Relaxed surfaces of SiAsMo2 (P-6m2)

Miller indices refer to the conventional cell with roughly a = 3.2 Å, c = 6.8 Å. A slab's termination, or an adsorbate's site, needn't be the most stable one. Unless it was free, the lattice is the bulk crystal's, which may come from another functional.

A (10-11) slab (12 As, 24 Mo and 12 Si atoms), relaxed in r2SCAN with the first 20 atoms held:
48
Lattice="6.5019 0 0 1.6255 7.3166 0 0 0 30.1718" pbc="T T F"
Si 1.625 5.15 12.487
Si 4.876 5.15 12.487
Mo 3.251 3.253 12.713
Mo 6.502 3.253 12.713
As 3.251 0.95 13.787
As 6.502 0.95 13.787
Mo 3.251 6.325 13.994
Mo 6.502 6.325 13.994
Si 3.251 4.067 15.086
Si 6.502 4.067 15.086
Mo 1.625 2.169 15.312
Mo 4.876 2.169 15.312
As 3.251 7.183 16.385
As 6.502 7.183 16.385
Mo 1.625 5.241 16.592
Mo 4.876 5.241 16.592
Si 1.625 2.983 17.685
Si 4.876 2.983 17.685
Mo 3.251 1.086 17.91
Mo 6.502 1.086 17.91
Mo 3.772 5.439 7.734
Mo 6.003 5.453 7.734
Si 1.64 6.734 8.036
As 3.27 3.015 8.27
As 6.473 3.045 8.368
Mo 1.662 1.129 8.881
Mo 4.833 1.091 8.896
Si 3.274 6.193 10.017
Si 6.48 6.161 10.04
Mo 1.645 4.321 10.067
Mo 4.855 4.291 10.104
As 4.882 2.043 11.177
As 1.62 2.072 11.159
Mo 3.248 0.117 11.416
Mo 6.504 0.117 11.402
As 1.616 6.119 19.034
As 4.89 6.108 19.015
Mo 3.245 4.202 19.221
Mo 6.508 4.158 19.248
Si 3.28 1.962 20.092
Si 6.491 1.88 20.303
Mo 4.836 0.047 20.512
Mo 1.672 0.081 20.485
Mo 1.691 3.099 21.59
Mo 4.813 3.107 21.617
As 6.506 5.017 21.737
As 3.251 5.067 21.696
Si 3.25 1.162 22.277

A (10-11) slab (6 As, 12 Mo and 6 Si atoms), relaxed in r2SCAN with the first 8 atoms held:
24
Lattice="3.251 0 0 1.6255 7.3166 0 0 0 29.0797" pbc="T T F"
Si 1.625 5.15 12.487
Mo 3.251 3.253 12.713
As 3.251 0.95 13.787
Mo 3.251 6.325 13.994
Si 3.251 4.067 15.086
Mo 1.625 2.169 15.312
As 3.251 7.183 16.385
Mo 1.625 5.241 16.592
Si 1.625 7.131 7.583
Mo 3.251 5.431 7.686
As 3.251 3.072 8.347
Mo 1.625 1.156 8.873
Si 3.251 6.182 9.971
Mo 1.625 4.3 10.096
As 1.625 2.059 11.185
Mo 3.251 0.112 11.391
Si 1.625 2.976 17.709
Mo 3.251 1.079 17.925
As 1.625 6.092 18.983
Mo 3.251 4.142 19.277
Si 3.251 1.845 20.346
Mo 1.625 0.031 20.392
Mo 1.625 3.261 21.482
As 3.251 5.185 21.744

A (10-10) slab (6 As, 12 Mo and 6 Si atoms), relaxed in r2SCAN with the first 8 atoms held:
24
Lattice="3.251 0 0 0 6.7532 0 0 0 29.5956" pbc="T T F"
Si 0 0 12.921
As 0 3.377 12.921
Mo 1.625 1.664 13.859
Mo 1.625 5.089 13.859
Si 1.625 0 15.736
As 1.625 3.377 15.736
Mo 0 1.664 16.675
Mo 0 5.089 16.675
As 0 3.377 7.032
Si 0 0 7.681
Mo 1.625 1.723 8.277
Mo 1.625 5.03 8.277
Si 1.625 0 10.117
As 1.625 3.377 10.123
Mo 0 1.667 11.027
Mo 0 5.086 11.027
Si 0 0 18.559
As 0 3.377 18.567
Mo 1.625 1.68 19.512
Mo 1.625 5.073 19.512
Si 1.625 0 21.33
As 1.625 3.377 21.503
Mo 0 1.597 22.102
Mo 0 5.156 22.102

A (20-21) slab (16 As, 32 Mo and 16 Si atoms), relaxed in r2SCAN with the first 22 atoms held:
64
Lattice="6.5019 0 0 1.6255 13.7968 0 0 0 25.6047" pbc="T T F"
Mo 3.251 0.863 11.304
Mo 6.502 0.863 11.304
Si 1.625 6.037 11.424
Si 4.876 6.037 11.424
Mo 3.251 4.216 12.003
Mo 6.502 4.216 12.003
As 1.625 9.342 12.113
As 4.876 9.342 12.113
Mo 3.251 7.474 12.683
Mo 6.502 7.474 12.683
Si 1.625 12.648 12.802
Si 4.876 12.648 12.802
Mo 3.251 10.827 13.381
Mo 6.502 10.827 13.381
As 3.251 2.157 13.491
As 6.502 2.157 13.491
Mo 1.625 0.289 14.061
Mo 4.876 0.289 14.061
Si 3.251 5.462 14.18
Si 6.502 5.462 14.18
Mo 1.625 3.641 14.76
Mo 4.876 3.641 14.76
As 3.252 3.177 7.791
As 6.503 3.22 7.852
Mo 3.775 12.116 8.011
Mo 5.993 12.108 8.013
Si 1.628 13.423 8.073
Mo 1.665 1.412 8.69
Mo 4.841 1.414 8.688
Si 3.249 6.518 8.948
Si 6.504 6.504 9.057
As 3.264 9.907 9.065
As 6.487 9.895 9.07
Mo 1.641 4.71 9.289
Mo 4.862 4.718 9.291
Mo 1.638 8.06 9.956
Mo 4.864 8.059 9.963
Si 3.266 13.181 10.164
Si 6.486 13.184 10.162
Mo 1.625 11.356 10.585
Mo 4.876 11.352 10.598
As 1.619 2.722 10.76
As 4.883 2.722 10.758
As 3.251 8.795 14.906
As 6.498 8.787 14.886
Si 6.491 12.094 15.362
Mo 1.628 6.935 15.481
Mo 4.871 6.931 15.494
Si 3.255 12.067 15.548
Mo 1.587 10.329 16.084
Mo 4.911 10.321 16.093
As 4.878 1.53 16.31
As 1.622 1.469 16.402
Mo 4.943 13.439 16.675
Mo 8.059 13.431 16.668
Si 1.623 4.908 16.996
Si 4.877 4.898 17.026
Mo 3.245 3.163 17.191
Mo 6.506 3.164 17.199
As 1.629 8.357 17.731
As 4.871 8.359 17.745
Si 6.499 11.675 17.668
Mo 3.249 6.451 17.859
Mo 6.502 6.458 17.857

A (0001) slab (4 As, 8 Mo and 4 Si atoms), relaxed in r2SCAN:
16
Lattice="3.251 0 0 0 5.6308 0 0 0 28.0865" pbc="T T F"
As 0 0.111 7.405
Mo 1.625 4.597 9.011
Mo 0 1.955 9.063
Si 0 5.623 10.614
Si 1.625 2.775 10.692
Mo 0 1.841 12.33
Mo 1.625 4.698 12.329
As 1.625 2.799 14.028
As 0 5.615 14.059
Mo 0 1.883 15.757
Mo 1.625 4.657 15.757
Si 0 5.59 17.394
Si 1.625 2.808 17.472
Mo 1.625 4.77 19.024
Mo 0 1.782 19.075
As 1.625 2.926 20.682

A (11-24) slab (18 As, 36 Mo and 18 Si atoms), relaxed in r2SCAN:
72
Lattice="9.3745 0 0 0 11.2617 0 0 0 23.9813" pbc="T T F"
As 3.845 8.511 7.037
Si 8.257 2.71 7.169
As 3.443 2.756 7.185
Mo 5.866 3.361 7.424
Mo 8.364 9.889 7.389
Mo 1.025 3.885 7.495
Mo 5.848 9.773 7.787
Si 6.971 0.843 8.008
Si 7.339 7.626 7.968
As 2.58 5.761 8.139
Si 7.048 5.33 8.269
As 2.335 11.221 8.304
Mo 0.091 6.273 8.462
Mo 4.898 6.651 8.459
Mo 4.615 0.93 8.595
Mo 9.34 0.897 8.58
As 1.23 8.432 9.407
As 1.33 2.759 9.59
Mo 8.319 3.657 9.605
Mo 3.646 3.767 9.601
Mo 3.526 9.384 9.613
Si 5.929 2.75 9.74
Mo 8.194 9.468 9.697
Si 5.822 8.444 9.836
Mo 2.557 6.549 10.694
Mo 7.208 6.535 10.662
Mo 7.169 0.843 10.757
Mo 2.509 0.89 10.799
As 0.189 5.587 10.773
Si 4.876 5.61 10.761
As 0.163 0.004 10.884
Si 4.806 11.23 10.889
As 8.374 2.723 11.925
Mo 1.418 3.728 11.902
Mo 1.397 9.363 11.912
Si 3.739 2.762 11.956
Mo 6.04 3.732 12.019
Si 3.699 8.393 11.975
As 8.438 8.354 12.006
Mo 6.019 9.359 12.029
Si 2.631 5.599 13.041
As 7.274 5.635 13.047
Mo 4.928 6.521 13.132
Mo 4.88 0.918 13.237
Mo 0.268 6.473 13.173
Si 2.561 11.241 13.169
As 7.248 11.218 13.157
Mo 0.23 0.904 13.268
Si 1.615 2.813 14.095
Mo 8.618 3.838 14.233
Si 1.508 8.381 14.19
Mo 3.911 3.753 14.318
As 6.107 8.39 14.34
Mo 8.493 9.288 14.326
Mo 3.791 9.398 14.329
As 6.207 2.801 14.523
Mo 2.822 6.561 15.335
Mo 7.472 6.528 15.35
Mo 7.346 0.642 15.469
Mo 2.539 1.02 15.472
As 5.102 5.59 15.626
Si 0.389 10.961 15.661
As 4.858 0.13 15.792
Si 0.467 6.473 15.923
Si 0.099 1.995 15.962
Mo 1.589 4.142 16.144
Mo 6.412 9.516 16.435
Mo 8.448 4.258 16.541
Mo 1.571 8.992 16.507
As 3.994 8.387 16.746
Si 8.555 8.34 16.762
As 3.593 2.88 16.894

A (10-12) slab (7 As, 14 Mo and 7 Si atoms), relaxed in r2SCAN with the first 12 atoms held:
28
Lattice="3.251 0 0 0 8.7928 0 0 0 27.9301" pbc="T T F"
Mo 0 1.505 11.646
Mo 1.625 5.864 11.615
Si 1.625 3.384 11.991
As 0 7.78 11.991
Mo 0 4.061 13.777
Mo 1.625 8.494 13.808
Si 0 1.581 14.153
As 1.625 5.977 14.153
Mo 1.625 2.258 15.939
Mo 0 6.691 15.97
As 0 4.174 16.315
Si 1.625 8.571 16.315
As 0 2.557 7.403
Mo 1.625 0.621 7.45
Mo 0 5.072 7.484
Si 1.625 6.923 7.602
Mo 1.625 3.292 9.453
Mo 0 7.645 9.461
As 1.625 0.794 9.839
Si 0 5.153 9.857
Mo 0 0.434 18.146
Mo 1.625 4.88 18.132
As 1.625 2.359 18.504
Si 0 6.755 18.51
Mo 1.625 7.655 20.124
Mo 0 3.263 20.159
Si 1.625 5.151 20.64
As 0 0.691 20.798

A (11-23) slab (8 As, 16 Mo and 8 Si atoms), relaxed in r2SCAN with the first 12 atoms held:
32
Lattice="5.6308 0 0 2.8154 8.3298 0 0 0 24.779" pbc="T T F"
As 2.815 1.786 10.585
Mo 4.692 7.776 10.9
Si 5.631 5.475 11.243
Mo 4.692 3.174 11.587
As 5.631 0.834 11.902
Mo 7.508 6.824 12.218
Si 2.815 4.523 12.561
Mo 1.877 2.223 12.905
As 5.631 8.213 13.22
Mo 4.692 5.873 13.536
Si 5.631 3.572 13.879
Mo 4.692 1.271 14.223
As 2.902 3.533 7.792
Mo 7.527 5.77 7.887
Si 3.546 7.484 8.02
Mo 1.863 1.307 8.436
Si 5.787 7.338 8.537
Mo 4.663 5.11 8.978
As 5.555 2.767 9.093
Mo 4.727 0.374 9.616
Si 2.822 6.326 10.063
Mo 1.844 4.093 10.249
As 2.824 7.266 14.54
Mo 1.835 4.905 14.881
Si 2.906 2.635 15.184
Mo 1.749 0.454 15.49
As 5.488 6.447 15.989
Mo 4.832 4.023 16.15
Mo 7.537 7.521 16.74
Si 5.362 1.514 16.78
Mo 1.407 3.359 16.969
As 2.953 5.36 17.411

A (20-23) slab (9 As, 18 Mo and 9 Si atoms), relaxed in r2SCAN with the first 14 atoms held:
36
Lattice="3.251 0 0 1.6255 15.93 0 0 0 24.8118" pbc="T T F"
As 1.625 15.807 10.361
Mo 1.625 9.543 10.871
Si 3.251 11.452 10.957
Mo 3.251 5.146 11.442
As 1.625 7.096 11.554
Mo 1.625 0.832 12.064
Si 3.251 2.74 12.151
Mo 1.625 12.365 12.635
As 3.251 14.315 12.748
Mo 3.251 8.05 13.258
Si 1.625 9.959 13.344
Mo 1.625 3.654 13.829
As 3.251 5.603 13.941
Mo 1.625 15.269 14.451
Mo 1.625 3.699 7.48
As 1.625 1.228 7.674
Si 3.251 5.395 7.7
Mo 1.625 15.294 8.013
Si 1.625 12.872 8.535
Mo 3.251 11.05 8.624
As 3.251 8.605 8.938
Mo 1.625 6.589 9.132
Mo 3.251 2.269 9.669
Si 1.625 4.129 9.844
Mo 3.251 13.848 10.265
Si 1.625 1.254 14.556
Mo 3.251 10.902 15.074
As 1.625 12.855 15.155
Mo 1.625 6.656 15.51
Si 3.251 8.428 15.806
Mo 3.251 2.365 16.025
As 1.625 4.254 16.466
Mo 3.251 13.967 16.683
Si 1.625 15.903 16.895
Mo 1.625 9.707 17.091
As 3.251 11.551 17.67

A (11-22) slab (8 As, 16 Mo and 8 Si atoms), relaxed in r2SCAN:
32
Lattice="5.6308 0 0 0 7.495 0 0 0 26.3178" pbc="T T F"
As 0.237 2.814 7.84
Mo 1.494 0.3 7.987
Si 3.442 6.22 8.37
Mo 4.672 0.802 8.878
Mo 1.797 4.566 8.913
As 2.696 2.293 9.207
Si 5.614 6.072 9.363
Mo 4.636 3.896 10.116
Mo 1.819 0.047 10.309
As 5.59 1.704 10.966
Si 2.822 5.33 11.034
Mo 4.689 6.907 11.635
Mo 1.873 3.168 11.684
Si 5.59 4.685 12.357
As 2.816 0.95 12.486
Mo 4.664 2.499 13.142
Mo 1.849 6.146 13.176
As 0.001 0.199 13.832
Si 2.774 3.96 13.961
Mo 4.688 5.477 14.634
Mo 1.874 1.737 14.683
Si 0.007 3.315 15.284
As 2.775 6.941 15.352
Mo 4.634 1.102 16.009
Mo 1.821 4.749 16.202
Si 2.799 2.573 16.955
As 5.511 6.351 17.11
Mo 1.856 0.347 17.44
Mo 4.612 4.078 17.405
Si 0.627 2.424 17.948
Mo 4.31 0.849 18.331
As 3.053 5.831 18.478

A (11-20) slab (14 As, 28 Mo and 14 Si atoms), relaxed in r2SCAN:
56
Lattice="8.7928 0 0 1.5809 8.6495 0 0 0 24.3329" pbc="T T F"
As 2.46 1.74 7.014
As 8.221 6.544 7.014
Si 4.428 5.237 7.143
Si 1.665 8.551 7.345
Mo 1.949 6.133 7.64
Mo 3.992 7.836 7.64
Mo 4.875 2.685 7.716
Mo 6.857 4.338 7.716
As 4.562 0.232 8.594
As 9.327 4.205 8.594
Mo 0.78 1.649 8.909
Si 7.075 2.062 8.908
Mo 3.038 3.747 8.872
Mo 6.143 6.336 8.872
Mo 8.613 8.18 8.909
Si 3.74 6.062 9.405
Si 5.265 4.233 10.167
Mo 5.187 1.73 10.544
Mo 7.741 3.86 10.544
Mo 1.575 6.046 10.499
Mo 4.145 8.189 10.499
Si 1.676 8.537 10.546
As 2.652 2.032 10.576
As 7.899 6.408 10.576
Mo 0.729 1.703 12.13
Si 7.068 2.071 12.13
Mo 3.413 3.895 12.13
As 0.895 4.231 12.13
Mo 5.93 5.994 12.13
Si 3.438 6.424 12.13
Mo 8.569 8.24 12.13
As 6.052 8.531 12.13
Mo 5.187 1.73 13.715
As 2.652 2.032 13.683
Mo 7.741 3.86 13.715
As 7.899 6.408 13.683
Si 1.676 8.537 13.713
Mo 1.575 6.046 13.761
Mo 4.145 8.189 13.761
Si 5.265 4.233 14.092
Si 3.74 6.062 14.854
Mo 0.78 1.649 15.35
Si 7.075 2.062 15.351
Mo 3.038 3.747 15.387
Mo 6.143 6.336 15.387
Mo 8.613 8.18 15.35
As 4.562 0.232 15.665
As 9.327 4.205 15.665
Mo 4.875 2.685 16.543
Mo 6.857 4.338 16.543
Mo 1.949 6.133 16.619
Mo 3.992 7.836 16.619
Si 1.665 8.551 16.914
Si 4.428 5.237 17.116
As 2.46 1.74 17.245
As 8.221 6.544 17.245

A (10-12) slab (28 As, 56 Mo and 28 Si atoms), relaxed in r2SCAN with the first 48 atoms held:
112
Lattice="6.5019 0 0 3.251 17.5855 0 0 0 27.9301" pbc="T T F"
Mo 1.625 2.929 11.615
Mo 4.876 2.929 11.615
Mo 3.251 7.288 11.646
Mo 6.502 7.288 11.646
Mo 4.876 11.722 11.615
Mo 8.127 11.722 11.615
Mo 3.251 16.081 11.646
Mo 6.502 16.081 11.646
As 3.251 1.013 11.991
As 6.502 1.013 11.991
Si 1.625 5.409 11.991
Si 4.876 5.409 11.991
As 3.251 9.805 11.991
As 6.502 9.805 11.991
Si 4.876 14.202 11.991
Si 8.127 14.202 11.991
Mo 1.625 0.298 13.808
Mo 4.876 0.298 13.808
Mo 3.251 4.732 13.777
Mo 6.502 4.732 13.777
Mo 4.876 9.091 13.808
Mo 8.127 9.091 13.808
Mo 3.251 13.525 13.777
Mo 6.502 13.525 13.777
As 1.625 2.816 14.153
As 4.876 2.816 14.153
Si 3.251 7.212 14.153
Si 6.502 7.212 14.153
As 4.876 11.608 14.153
As 8.127 11.608 14.153
Si 3.251 16.005 14.153
Si 6.502 16.005 14.153
Mo 1.625 6.535 15.939
Mo 4.876 6.535 15.939
Mo 4.876 15.328 15.939
Mo 8.127 15.328 15.939
Mo 3.251 2.101 15.97
Mo 6.502 2.101 15.97
Mo 3.251 10.894 15.97
Mo 6.502 10.894 15.97
Si 1.625 0.222 16.315
Si 4.876 0.222 16.315
As 3.251 4.619 16.315
As 6.502 4.619 16.315
Si 4.876 9.015 16.315
Si 8.127 9.015 16.315
As 3.251 13.411 16.315
As 6.502 13.411 16.315
Si 3.251 10.093 6.843
Si 6.507 10.122 6.88
Si 1.65 1.497 7.374
As 3.266 6.246 7.388
As 6.489 6.229 7.405
Mo 5.515 16.679 7.412
Mo 7.677 16.896 7.415
Mo 2.853 3.722 7.508
Mo 6.863 3.683 7.516
Mo 4.882 8.341 7.493
Mo 1.622 8.352 7.488
As 3.265 13.883 7.512
As 6.503 14.097 7.459
Si 4.814 1.899 7.55
Mo 4.851 11.658 7.999
Mo 8.164 11.671 7.984
Mo 3.221 1.168 9.446
Mo 6.524 1.202 9.441
Mo 1.622 5.503 9.423
Mo 4.876 5.558 9.439
Mo 3.242 9.96 9.442
Mo 6.518 9.943 9.47
Mo 4.917 14.285 9.508
Mo 8.109 14.312 9.493
Si 6.516 12.49 9.835
As 4.861 16.808 9.797
As 8.146 16.84 9.82
Si 3.272 3.671 9.871
Si 6.473 3.68 9.887
As 1.629 7.993 9.86
As 4.876 8.011 9.871
Si 3.248 12.529 9.859
Mo 1.626 3.913 18.133
Mo 4.876 3.913 18.132
Mo 3.251 8.358 18.147
Mo 6.502 8.358 18.147
Mo 4.877 12.705 18.132
Mo 8.127 12.705 18.132
Mo 3.251 17.151 18.145
Mo 6.502 17.151 18.146
Si 3.251 2.036 18.51
Si 6.502 2.036 18.511
As 1.626 6.433 18.503
As 4.876 6.433 18.504
Si 3.251 10.831 18.51
Si 6.502 10.831 18.51
As 4.876 15.225 18.504
As 8.128 15.225 18.503
Mo 1.626 1.14 20.126
Mo 4.876 1.14 20.127
Mo 4.876 9.931 20.125
Mo 8.128 9.931 20.125
Mo 3.251 5.534 20.16
Mo 6.502 5.533 20.159
Mo 3.251 14.324 20.159
Mo 6.502 14.325 20.158
Si 1.625 3.646 20.642
Si 4.875 3.646 20.641
Si 4.876 12.436 20.64
Si 8.126 12.436 20.641
As 3.251 8.103 20.801
As 6.502 8.104 20.8
As 3.251 16.897 20.799
As 6.502 16.896 20.798
